Relaxed structures from a DFT study of bis(1-dimethylamino-2-propoxo)nickel adsorbed on hydroxylated α-Al2O3(0001), with 15.3 bridging OH per nm²

They can include metastable forms and reference structures, such as a clean host or a free molecule. Learned potentials proposed many of the starting structures, and made any amorphous part.

The free adsorbate (C10H24N2NiO2), relaxed in r2SCAN+rVV10:
39
C10H24N2NiO2
Ni -0.053 0.032 0.025
O -1.026 -0.462 -1.446
C -0.69 0.286 -2.572
C -1.814 0.253 -3.595
C -0.405 1.702 -2.102
N 0.488 1.616 -0.914
C 1.895 1.431 -1.317
C 0.384 2.832 -0.091
H 0.223 -0.113 -3.062
H -2.726 0.665 -3.157
H -1.562 0.821 -4.494
H -2.014 -0.779 -3.884
H -1.346 2.143 -1.763
H 0.042 2.355 -2.864
H 2.246 2.309 -1.874
H 1.983 0.547 -1.946
H 2.49 1.294 -0.417
H -0.65 2.959 0.226
H 1.011 2.709 0.789
H 0.7 3.707 -0.672
O 0.938 0.515 1.488
C 1.132 -0.551 2.364
C 1.467 -0.045 3.759
C -0.146 -1.372 2.361
N -0.55 -1.578 0.943
C -1.99 -1.871 0.847
C 0.205 -2.687 0.329
H 1.969 -1.199 2.031
H 2.368 0.567 3.718
H 1.639 -0.868 4.457
H 0.651 0.577 4.134
H -0.067 -2.34 2.875
H -0.932 -0.78 2.835
H -2.253 -1.965 -0.204
H -2.223 -2.795 1.389
H -2.55 -1.044 1.279
H -0.07 -2.743 -0.722
H 1.272 -2.495 0.414
H -0.035 -3.632 0.834

A slab (Al49C10H45N2NiO86), relaxed in r2SCAN+rVV10 with the first 35 atoms held:
193
Lattice="12.5758 0 0 -6.2879 10.891 0 0 0 31" pbc="T T F"
Al 0.001 0 5
Al 8.085 1.556 5
Al 3.594 3.112 5
Al -0.897 4.668 5
Al 7.187 6.224 5
Al 2.696 7.78 5
Al -1.796 9.335 5
O 11.002 0.59 5.137
O 1.299 1.069 5.137
O 3.871 1.453 5.137
O 6.511 2.146 5.137
O 9.383 2.625 5.137
O -0.621 3.009 5.137
O 2.019 3.702 5.137
O 4.892 4.181 5.137
O 7.464 4.565 5.137
O -2.472 5.258 5.137
O 0.401 5.737 5.137
O 2.972 6.121 5.137
O 5.612 6.814 5.137
O -4.091 7.293 5.137
O -1.519 7.677 5.137
O 1.121 8.369 5.137
O 3.994 8.848 5.137
O 6.565 9.233 5.137
O -3.37 9.925 5.137
O -0.498 10.404 5.137
O 2.074 10.789 5.137
Al 5.391 1.038 6.002
Al 0.899 2.594 6.002
Al 8.984 4.149 6.002
Al 4.492 5.705 6.002
Al 0.001 7.261 6.002
Al -4.49 8.817 6.002
Al 3.594 10.373 6.002
Al 2.696 0.52 6.282
Al 10.779 2.076 6.28
Al 6.289 3.631 6.282
Al 1.798 5.186 6.281
Al -2.694 6.743 6.28
Al 5.39 8.298 6.281
Al 0.899 9.855 6.281
O 4.275 0.065 7.282
O 6.791 0.558 7.278
O 9.597 0.932 7.278
O -0.216 1.623 7.28
O 2.299 2.115 7.277
O 5.108 2.487 7.281
O 7.867 3.18 7.278
O 10.383 3.673 7.275
O 0.618 4.046 7.277
O 3.379 4.731 7.283
O 5.891 5.228 7.279
O 8.699 5.603 7.277
O -1.112 6.29 7.279
O 1.401 6.782 7.278
O 4.208 7.157 7.28
O 6.967 7.848 7.284
O -3.093 8.339 7.277
O -0.282 8.712 7.277
O 2.48 9.399 7.28
O 4.992 9.894 7.281
O -4.778 10.266 7.282
Al -0.895 4.667 8.149
Al 2.698 7.778 8.147
Al -1.796 9.334 8.147
Al -0.001 0.004 8.15
Al 8.085 1.559 8.155
Al 3.598 3.107 8.157
Al 7.186 6.224 8.151
Al 5.391 1.038 8.617
Al 0.902 2.592 8.609
Al 8.98 4.156 8.61
Al 4.493 5.698 8.614
Al -0.001 7.26 8.608
Al -4.499 8.823 8.615
Al 3.592 10.374 8.608
O 8.367 0.107 9.469
O 11.183 0.484 9.469
O 1.12 0.957 9.458
O 3.868 1.674 9.469
O 6.704 2.024 9.471
O 9.196 2.524 9.452
O -0.616 3.245 9.454
O 2.206 3.583 9.469
O 4.713 4.069 9.469
O 7.463 4.796 9.463
O -2.286 5.155 9.461
O 0.219 5.635 9.466
O 2.971 6.337 9.463
O 5.789 6.704 9.473
O 8.295 7.193 9.463
O -1.518 7.901 9.457
O 1.305 8.251 9.469
O 3.8 8.747 9.478
O 6.55 9.46 9.48
O -3.193 9.811 9.476
O -0.675 10.295 9.462
Al 2.697 0.517 10.415
Al 10.784 2.108 10.377
Al 6.303 3.624 10.392
Al 1.801 5.165 10.384
Al -2.696 6.745 10.376
Al 5.376 8.302 10.399
Al 0.909 9.85 10.389
Al -0.01 0.028 10.713
Al 8.095 1.564 10.732
Al 3.583 3.114 10.735
Al -0.915 4.7 10.723
Al 7.161 6.255 10.721
Al 2.656 7.759 10.713
Al -1.807 9.357 10.709
O 6.977 0.428 11.62
H 4.814 0.625 11.648
O 9.644 1.208 11.611
O -0.388 1.574 11.578
O 2.442 2 11.609
H 0.373 2.18 11.588
O 5.13 2.648 11.568
O 7.677 3.096 11.614
O -2.068 3.589 11.568
H 8.44 3.698 11.642
O 0.619 4.211 11.578
O 3.183 4.648 11.617
O 6.045 5.117 11.615
H 3.944 5.252 11.647
O 8.702 5.789 11.569
O -1.316 6.221 11.629
O 1.545 6.634 11.615
H -0.564 6.837 11.644
O 4.206 7.345 11.579
O 6.752 7.793 11.605
O -2.925 8.222 11.612
H 7.48 8.438 11.632
O -0.271 8.876 11.568
O 5.089 9.849 11.65
O -4.783 10.442 11.6
O -2.204 10.876 11.604
H 10.05 0.344 11.744
O 2.252 9.255 11.662
H 3.1 9.711 11.721
H -1.842 3.249 12.435
H 6.437 4.82 12.44
H 1.96 6.358 12.436
H -2.48 7.889 12.396
H 7.381 0.171 12.453
H 2.64 1.771 12.526
H 5.286 2.858 12.488
H 0.747 4.541 12.467
H 8.876 6.04 12.476
H 4.351 7.61 12.488
H -0.107 9.156 12.468
H 5.425 9.642 12.54
H -4.729 10.755 12.512
H 11.114 1.265 13.406
H -2.899 9.787 13.436
H 2.483 3.781 13.733
H 5.894 7.039 13.654
H 0.194 2.733 13.799
H -4.548 8.177 13.782
C 10.895 1.185 14.465
C -2.718 9.776 14.506
H 10.481 0.201 14.68
C 5.721 7.152 14.726
O 5.997 9.552 14.734
H 10.179 1.964 14.758
C 2.474 3.756 14.825
H -2.017 8.969 14.764
H -2.303 10.74 14.792
Ni 0.939 0.018 14.935
O 2.184 1.368 14.881
C 0.213 2.647 14.888
H 4.654 7.298 14.914
C -4.61 8.277 14.868
N -0.428 1.347 15.217
H 3.509 3.665 15.165
H 2.083 4.707 15.2
H 6.025 6.23 15.23
N -3.985 9.577 15.226
C 1.661 2.582 15.343
H -0.361 3.474 15.334
H -4.061 7.452 15.347
C 6.496 8.35 15.252
H 6.414 8.344 16.358
H 1.687 2.619 16.451
C 11.852 1.244 16.66
C -3.715 9.654 16.676
H 11.42 0.263 16.85
H 11.134 2.023 16.95
H -3.314 10.642 16.896
H -2.984 8.886 16.961
H 0.186 1.36 17.246
H -4.633 9.5 17.24

A slab (Al49C10H45N2NiO86), relaxed in r2SCAN+rVV10 with the first 35 atoms held:
193
Lattice="12.5758 0 0 -6.2879 10.891 0 0 0 31" pbc="T T F"
Al 0.001 0 5
Al 8.085 1.556 5
Al 3.594 3.112 5
Al -0.897 4.668 5
Al 7.187 6.224 5
Al 2.696 7.78 5
Al -1.796 9.335 5
O 11.002 0.59 5.137
O 1.299 1.069 5.137
O 3.871 1.453 5.137
O 6.511 2.146 5.137
O 9.383 2.625 5.137
O -0.621 3.009 5.137
O 2.019 3.702 5.137
O 4.892 4.181 5.137
O 7.464 4.565 5.137
O -2.472 5.258 5.137
O 0.401 5.737 5.137
O 2.972 6.121 5.137
O 5.612 6.814 5.137
O -4.091 7.293 5.137
O -1.519 7.677 5.137
O 1.121 8.369 5.137
O 3.994 8.848 5.137
O 6.565 9.233 5.137
O -3.37 9.925 5.137
O -0.498 10.404 5.137
O 2.074 10.789 5.137
Al 5.391 1.038 6.002
Al 0.899 2.594 6.002
Al 8.984 4.149 6.002
Al 4.492 5.705 6.002
Al 0.001 7.261 6.002
Al -4.49 8.817 6.002
Al 3.594 10.373 6.002
Al 2.695 0.519 6.28
Al 10.78 2.075 6.281
Al 6.289 3.631 6.28
Al 1.797 5.187 6.282
Al -2.694 6.742 6.28
Al 5.39 8.298 6.282
Al 0.899 9.854 6.281
O 4.275 0.067 7.279
O 6.789 0.56 7.277
O 9.599 0.932 7.278
O -0.216 1.621 7.281
O 2.297 2.116 7.278
O 5.107 2.49 7.278
O 7.869 3.176 7.28
O 10.383 3.67 7.278
O 0.614 4.045 7.281
O 3.375 4.734 7.282
O 5.89 5.228 7.277
O 8.7 5.601 7.276
O -1.114 6.289 7.282
O 1.398 6.783 7.28
O 4.207 7.155 7.282
O 6.969 7.845 7.281
O -3.092 8.339 7.277
O -0.283 8.713 7.277
O 2.478 9.399 7.284
O 4.992 9.893 7.279
O -4.776 10.268 7.279
Al 8.089 1.553 8.149
Al 3.593 3.112 8.149
Al 7.188 6.221 8.148
Al -1.794 9.335 8.145
Al -0.897 4.666 8.155
Al 2.695 7.776 8.158
Al -6.288 10.889 8.153
Al 5.388 1.042 8.607
Al 0.896 2.595 8.613
Al 8.984 4.149 8.608
Al 4.486 5.71 8.614
Al -0.001 7.258 8.611
Al -4.498 8.819 8.612
Al 3.593 10.368 8.613
O 8.36 0.121 9.462
O 11.185 0.476 9.467
O 1.113 0.965 9.466
O 3.87 1.679 9.462
O 6.697 2.034 9.467
O 9.199 2.519 9.467
O -0.621 3.231 9.469
O 2.199 3.589 9.476
O 4.708 4.076 9.461
O 7.467 4.789 9.455
O -2.288 5.141 9.464
O 0.213 5.63 9.471
O 2.965 6.342 9.471
O 5.793 6.701 9.476
O 8.3 7.189 9.461
O -1.519 7.904 9.461
O 1.298 8.255 9.474
O 3.806 8.739 9.474
O 6.562 9.455 9.469
O -3.189 9.817 9.466
O -0.685 10.306 9.46
Al 2.694 0.523 10.384
Al 10.781 2.071 10.389
Al 6.296 3.632 10.374
Al 1.785 5.183 10.412
Al -2.693 6.739 10.377
Al 5.387 8.293 10.413
Al 0.898 9.855 10.378
Al 12.556 0.016 10.723
Al 8.066 1.577 10.721
Al 3.579 3.137 10.716
Al -0.917 4.68 10.731
Al 7.171 6.25 10.716
Al 2.673 7.792 10.733
Al -1.826 9.358 10.709
O 6.945 0.447 11.62
H 4.825 0.608 11.638
O 9.605 1.096 11.57
O -0.422 1.542 11.619
O 2.462 2.005 11.617
H 0.32 2.17 11.632
O 5.12 2.658 11.565
O 7.67 3.099 11.627
O -2.046 3.552 11.617
H 8.429 3.706 11.646
O 0.614 4.232 11.609
O 3.185 4.665 11.611
O 6.066 5.103 11.601
H 3.905 5.319 11.586
O 8.711 5.769 11.564
O -1.326 6.217 11.606
O 1.543 6.674 11.623
H -0.56 6.814 11.591
O 4.206 7.328 11.597
O 6.771 7.764 11.631
O -2.943 8.226 11.606
O -0.287 8.909 11.581
O 2.274 9.332 11.614
O 5.142 9.781 11.611
H 3.031 9.943 11.614
O -4.765 10.444 11.572
O -2.215 10.882 11.626
H 7.52 8.383 11.656
H 7.38 0.158 12.427
H 2.878 1.685 12.421
H -1.643 3.281 12.447
H 6.512 4.793 12.393
H -2.533 7.935 12.424
H -0.204 9.312 12.446
H 9.78 1.357 12.474
H 5.303 2.913 12.469
H 0.744 4.5 12.529
H 8.872 6.044 12.466
H 1.889 6.397 12.483
H 4.287 7.542 12.532
H 5.496 9.491 12.455
H -4.617 10.712 12.478
H 4.665 5.147 13.439
H -0.032 7.354 13.383
H 0.881 2.436 13.682
H 3.083 3.574 13.785
H 1.566 8.902 13.809
H 3.722 9.986 13.768
C -0.306 7.313 14.431
C 4.904 5.153 14.497
H 5.642 4.368 14.72
H -0.707 6.326 14.651
H -1.052 8.089 14.653
C 0.823 2.465 14.77
H 5.303 6.129 14.766
C 3.06 3.612 14.878
O 1.075 4.857 14.85
C 1.527 8.838 14.901
C 3.76 9.984 14.859
Ni 2.29 6.227 15.025
O 3.516 7.594 15.002
H -0.227 2.555 15.055
H 9.661 0.048 15.229
H 1.2 1.518 15.17
N 0.899 7.535 15.241
H 4.802 9.898 15.174
H 3.642 2.78 15.301
C 1.606 3.647 15.315
N 3.675 4.911 15.263
H 0.923 9.665 15.305
C 2.96 8.812 15.407
H 1.561 3.602 16.422
H 2.956 8.892 16.513
C 3.997 4.95 16.703
C 0.533 7.467 16.669
H 4.747 4.183 16.94
H 4.393 5.937 16.936
H 0.121 6.479 16.868
H -0.218 8.234 16.9
H 3.102 4.769 17.294
H 1.412 7.627 17.291

A slab (Al49C10H45N2NiO86), relaxed in r2SCAN+rVV10 with the first 35 atoms held:
193
Lattice="12.5758 0 0 -6.2879 10.891 0 0 0 31" pbc="T T F"
Al 0.001 0 5
Al 8.085 1.556 5
Al 3.594 3.112 5
Al -0.897 4.668 5
Al 7.187 6.224 5
Al 2.696 7.78 5
Al -1.796 9.335 5
O 11.002 0.59 5.137
O 1.299 1.069 5.137
O 3.871 1.453 5.137
O 6.511 2.146 5.137
O 9.383 2.625 5.137
O -0.621 3.009 5.137
O 2.019 3.702 5.137
O 4.892 4.181 5.137
O 7.464 4.565 5.137
O -2.472 5.258 5.137
O 0.401 5.737 5.137
O 2.972 6.121 5.137
O 5.612 6.814 5.137
O -4.091 7.293 5.137
O -1.519 7.677 5.137
O 1.121 8.369 5.137
O 3.994 8.848 5.137
O 6.565 9.233 5.137
O -3.37 9.925 5.137
O -0.498 10.404 5.137
O 2.074 10.789 5.137
Al 5.391 1.038 6.002
Al 0.899 2.594 6.002
Al 8.984 4.149 6.002
Al 4.492 5.705 6.002
Al 0.001 7.261 6.002
Al -4.49 8.817 6.002
Al 3.594 10.373 6.002
Al 2.695 0.52 6.282
Al 10.78 2.075 6.28
Al 6.288 3.631 6.281
Al 1.798 5.187 6.281
Al -2.694 6.743 6.28
Al 5.391 8.299 6.282
Al 0.899 9.854 6.28
O 4.274 0.066 7.282
O 6.789 0.56 7.276
O 9.598 0.933 7.278
O -0.217 1.621 7.282
O 2.297 2.116 7.279
O 5.105 2.488 7.28
O 7.868 3.178 7.279
O 10.383 3.672 7.277
O 0.616 4.045 7.278
O 3.377 4.733 7.283
O 5.891 5.227 7.278
O 8.7 5.601 7.279
O -1.113 6.289 7.28
O 1.401 6.783 7.28
O 4.209 7.157 7.28
O 6.97 7.845 7.281
O -3.091 8.339 7.277
O -0.282 8.712 7.277
O 2.48 9.401 7.282
O 4.993 9.895 7.279
O -4.775 10.267 7.28
Al 8.086 1.555 8.145
Al -0.894 4.666 8.148
Al 7.186 6.223 8.15
Al -1.795 9.334 8.146
Al 3.594 3.111 8.158
Al 2.7 7.778 8.153
Al -6.285 10.89 8.154
Al 5.383 1.04 8.614
Al 0.9 2.59 8.613
Al 8.98 4.152 8.608
Al 4.491 5.705 8.615
Al 0.003 7.263 8.609
Al -4.495 8.819 8.613
Al 3.593 10.372 8.612
O 8.363 0.124 9.462
O 11.181 0.476 9.473
O 1.114 0.957 9.465
O 3.863 1.677 9.469
O 6.693 2.036 9.466
O 9.198 2.525 9.46
O -0.62 3.236 9.463
O 2.2 3.59 9.473
O 4.705 4.074 9.469
O 7.462 4.789 9.464
O -2.286 5.145 9.466
O 0.217 5.634 9.466
O 2.974 6.347 9.467
O 5.795 6.702 9.472
O 8.303 7.186 9.46
O -1.516 7.899 9.458
O 1.308 8.258 9.47
O 3.81 8.746 9.472
O 6.561 9.454 9.469
O -3.19 9.809 9.474
O -0.678 10.297 9.458
Al 2.694 0.517 10.412
Al 10.781 2.074 10.378
Al 6.285 3.632 10.392
Al 1.803 5.186 10.387
Al -2.691 6.742 10.374
Al 5.389 8.298 10.407
Al 0.905 9.855 10.384
Al 12.558 0.006 10.723
Al 8.058 1.579 10.709
Al 3.568 3.122 10.736
Al -0.917 4.689 10.717
Al 7.171 6.243 10.716
Al 2.676 7.802 10.726
Al -1.809 9.356 10.709
O 6.942 0.445 11.609
H 4.82 0.616 11.646
O 9.595 1.124 11.582
O -0.402 1.555 11.596
O 2.435 2 11.613
H 0.367 2.153 11.59
O 5.117 2.656 11.568
O 7.665 3.099 11.627
O -2.037 3.557 11.617
H 8.41 3.723 11.643
O 0.618 4.225 11.585
O 3.176 4.657 11.621
O 6.042 5.118 11.608
O 8.713 5.766 11.565
O -1.314 6.211 11.628
O 1.555 6.667 11.619
H -0.557 6.822 11.642
O 4.211 7.336 11.591
O 6.778 7.767 11.611
O -2.921 8.213 11.612
H 7.505 8.412 11.634
O -0.272 8.879 11.566
O 2.274 9.326 11.631
O 5.152 9.782 11.634
O -4.77 10.441 11.596
O -2.206 10.877 11.602
H 3.933 5.266 11.652
H 3.034 9.932 11.665
H 7.356 0.157 12.426
H 9.657 1.523 12.45
H -1.612 3.275 12.431
H 6.412 4.834 12.447
H 1.976 6.381 12.434
H -2.469 7.881 12.392
H 2.667 1.749 12.516
H 5.272 2.869 12.488
H 0.749 4.565 12.47
H 8.879 6.028 12.47
H 4.348 7.652 12.486
H -0.102 9.151 12.467
H 5.507 9.542 12.501
H -4.694 10.737 12.512
H 11.258 0.867 13.428
H -2.797 9.789 13.455
H 2.429 3.675 13.72
H 6.03 6.972 13.69
H 0.2 2.512 13.804
H -4.404 8.117 13.79
C 10.994 0.864 14.482
C -2.58 9.732 14.517
H 10.241 1.638 14.696
H -1.85 8.933 14.715
C 2.434 3.655 14.812
C 5.961 6.96 14.78
H -2.179 10.693 14.831
H 4.323 10.775 14.758
O 2.241 1.256 14.897
C 0.221 2.453 14.895
C -4.406 8.158 14.882
O 6.15 9.355 14.959
Ni -5.231 10.748 15.036
H 3.475 3.606 15.14
H 4.912 7.024 15.077
H 2.01 4.593 15.186
H 6.358 6.011 15.153
N -0.365 1.135 15.262
C 1.672 2.454 15.347
H -0.385 3.266 15.322
H -3.793 7.337 15.285
N -3.816 9.467 15.269
C 6.725 8.142 15.356
H 1.699 2.505 16.454
H 6.712 8.049 16.46
C 11.877 1.081 16.699
C -3.506 9.509 16.712
H 11.505 0.083 16.923
H 11.106 1.827 16.932
H -3.124 10.501 16.949
H -2.746 8.753 16.953
H 0.187 1.282 17.299
H -4.402 9.316 17.297

A slab (Al49C10H45N2NiO86), relaxed in r2SCAN+rVV10 with the first 35 atoms held:
193
Lattice="12.5758 0 0 -6.2879 10.891 0 0 0 31" pbc="T T F"
Al 0.001 0 5
Al 8.085 1.556 5
Al 3.594 3.112 5
Al -0.897 4.668 5
Al 7.187 6.224 5
Al 2.696 7.78 5
Al -1.796 9.335 5
O 11.002 0.59 5.137
O 1.299 1.069 5.137
O 3.871 1.453 5.137
O 6.511 2.146 5.137
O 9.383 2.625 5.137
O -0.621 3.009 5.137
O 2.019 3.702 5.137
O 4.892 4.181 5.137
O 7.464 4.565 5.137
O -2.472 5.258 5.137
O 0.401 5.737 5.137
O 2.972 6.121 5.137
O 5.612 6.814 5.137
O -4.091 7.293 5.137
O -1.519 7.677 5.137
O 1.121 8.369 5.137
O 3.994 8.848 5.137
O 6.565 9.233 5.137
O -3.37 9.925 5.137
O -0.498 10.404 5.137
O 2.074 10.789 5.137
Al 5.391 1.038 6.002
Al 0.899 2.594 6.002
Al 8.984 4.149 6.002
Al 4.492 5.705 6.002
Al 0.001 7.261 6.002
Al -4.49 8.817 6.002
Al 3.594 10.373 6.002
Al 2.693 0.519 6.279
Al 10.78 2.075 6.281
Al 6.291 3.631 6.279
Al 1.796 5.189 6.283
Al -2.692 6.741 6.281
Al 5.389 8.298 6.281
Al 0.9 9.854 6.281
O 4.27 0.07 7.283
O 6.787 0.559 7.277
O 9.599 0.931 7.273
O -0.216 1.626 7.275
O 2.299 2.116 7.279
O 5.104 2.488 7.28
O 7.872 3.174 7.28
O 10.388 3.675 7.28
O 0.616 4.048 7.282
O 3.379 4.732 7.283
O 5.892 5.222 7.278
O 8.702 5.6 7.277
O -1.115 6.295 7.287
O 1.399 6.784 7.279
O 4.209 7.151 7.277
O 6.97 7.84 7.282
O -3.095 8.339 7.282
O -0.289 8.717 7.28
O 2.48 9.399 7.278
O 4.996 9.89 7.273
O -4.779 10.265 7.282
Al 3.59 3.113 8.146
Al 7.19 6.217 8.145
Al -1.8 9.337 8.147
Al 12.57 0.005 8.151
Al 8.093 1.55 8.151
Al -0.892 4.675 8.171
Al 2.696 7.778 8.156
Al 5.39 1.044 8.601
Al 0.893 2.606 8.608
Al 9.001 4.142 8.608
Al 4.486 5.706 8.612
Al -0.001 7.269 8.62
Al -4.503 8.812 8.61
Al 3.599 10.361 8.612
O 1.101 0.966 9.448
O 8.371 0.123 9.458
O 11.192 0.465 9.45
O 3.867 1.684 9.477
O 6.699 2.03 9.46
O 9.217 2.513 9.462
O -0.613 3.234 9.472
O 2.205 3.602 9.473
O 4.722 4.065 9.468
O 7.472 4.777 9.452
O -2.281 5.143 9.473
O 0.208 5.641 9.475
O 2.973 6.347 9.465
O 5.795 6.68 9.476
O 8.298 7.181 9.469
O -1.526 7.92 9.481
O 1.297 8.27 9.465
O 3.816 8.725 9.454
O 6.558 9.429 9.476
O -3.201 9.821 9.472
O -0.693 10.316 9.467
Al 2.653 0.542 10.357
Al 10.812 2.067 10.397
Al 6.32 3.608 10.355
Al 1.797 5.221 10.41
Al -2.69 6.739 10.375
Al 5.383 8.267 10.422
Al 0.899 9.871 10.399
Al 8.144 1.553 10.726
Al 3.588 3.158 10.707
Al 7.159 6.195 10.71
Al 2.683 7.815 10.728
Al -1.813 9.391 10.712
Al 6.251 10.841 10.726
Al -0.901 4.684 10.766
O 3.999 0.011 11.621
O 7.008 0.466 11.636
O 9.663 1.103 11.581
O -0.402 1.501 11.588
H 0.432 1.984 11.558
O 2.385 2.083 11.591
O 5.114 2.587 11.605
O 7.685 3.085 11.594
O -2.022 3.545 11.618
H 8.442 3.696 11.595
O 0.646 4.362 11.645
O 3.203 4.665 11.617
O 6.049 5.05 11.607
O 8.715 5.771 11.554
O -1.344 6.242 11.619
O 1.531 6.715 11.579
O 4.205 7.324 11.605
O 6.758 7.691 11.638
O -3.001 8.294 11.623
O -0.302 8.948 11.61
O 2.286 9.357 11.565
O 5.132 9.74 11.589
H 3.018 9.995 11.612
O -4.768 10.562 11.614
H 4.596 0.762 11.703
H 6.215 1.01 11.688
H 3.923 5.317 11.665
H -0.573 6.833 11.672
H 7.587 8.181 11.663
H -4.322 9.744 11.851
H 1.039 3.546 11.957
H 2.649 1.699 12.431
H 6.461 4.795 12.435
H 1.755 6.379 12.449
H -2.606 7.994 12.447
H 9.843 1.332 12.506
H 5.229 2.995 12.468
H -1.77 3.257 12.505
H 8.924 5.909 12.477
H 4.32 7.645 12.506
H -0.14 9.369 12.457
H 5.154 9.59 12.546
H 0.874 0.948 13.413
H 1.631 9.965 13.456
H 8.537 3.699 13.721
H 7.877 1.319 13.877
H 6.393 7.297 13.86
H -5.46 9.692 13.931
C 0.756 1.267 14.442
O 10.387 1.898 14.525
H 0.223 2.216 14.475
C 1.677 9.77 14.523
O 4.608 9.161 14.58
Ni 10.64 0.087 14.73
H 2.177 8.816 14.681
C 8.813 3.709 14.776
C 8.157 1.276 14.933
H 1.739 1.366 14.923
H 9.645 4.402 14.919
C 6.165 7.355 14.927
H 0.668 9.744 14.958
C 6.835 9.789 14.983
H 5.346 6.666 15.148
N -0.041 0.255 15.152
C 9.235 2.314 15.209
N 2.466 10.825 15.176
C 5.749 8.77 15.294
H 7.962 4.064 15.363
H 7.253 1.399 15.547
H 7.041 7.039 15.501
H -4.839 9.689 15.604
H 9.43 2.347 16.3
H 5.545 8.791 16.384
C -0.093 0.63 16.58
C 2.519 10.529 16.623
H -0.577 1.602 16.663
H 3.013 9.568 16.76
H 0.926 0.692 16.986
H 1.5 10.476 17.029
H 5.631 10.782 17.147
H 9.36 0.413 17.151

The free adsorbate (C10H24N2NiO2), relaxed in r2SCAN+rVV10:
39
C10H24N2NiO2
Ni 0 0 -0.042
O 1.248 1.34 0.005
C 0.686 2.581 0.298
C 1.573 3.705 -0.212
C -0.687 2.616 -0.351
N -1.376 1.335 -0.032
C -1.954 1.362 1.325
C -2.449 1.063 -1.003
H 0.564 2.718 1.392
H 1.696 3.618 -1.294
H 1.156 4.688 0.022
H 2.558 3.63 0.248
H -0.551 2.642 -1.435
H -1.312 3.467 -0.046
H -2.735 2.13 1.389
H -1.173 1.58 2.052
H -2.375 0.381 1.533
H -2.021 1.021 -2.003
H -2.89 0.098 -0.768
H -3.204 1.858 -0.96
O -1.248 -1.341 -0.065
C -0.695 -2.584 0.232
C -1.564 -3.703 -0.32
C 0.699 -2.611 -0.37
N 1.376 -1.335 -0.011
C 2.477 -1.046 -0.946
C 1.914 -1.383 1.362
H -0.609 -2.734 1.328
H -2.564 -3.634 0.11
H -1.154 -4.688 -0.084
H -1.653 -3.602 -1.404
H 1.314 -3.467 -0.057
H 0.599 -2.623 -1.458
H 2.91 -0.085 -0.68
H 3.231 -1.841 -0.894
H 2.078 -0.986 -1.956
H 2.326 -0.405 1.599
H 1.114 -1.617 2.061
H 2.696 -2.15 1.434
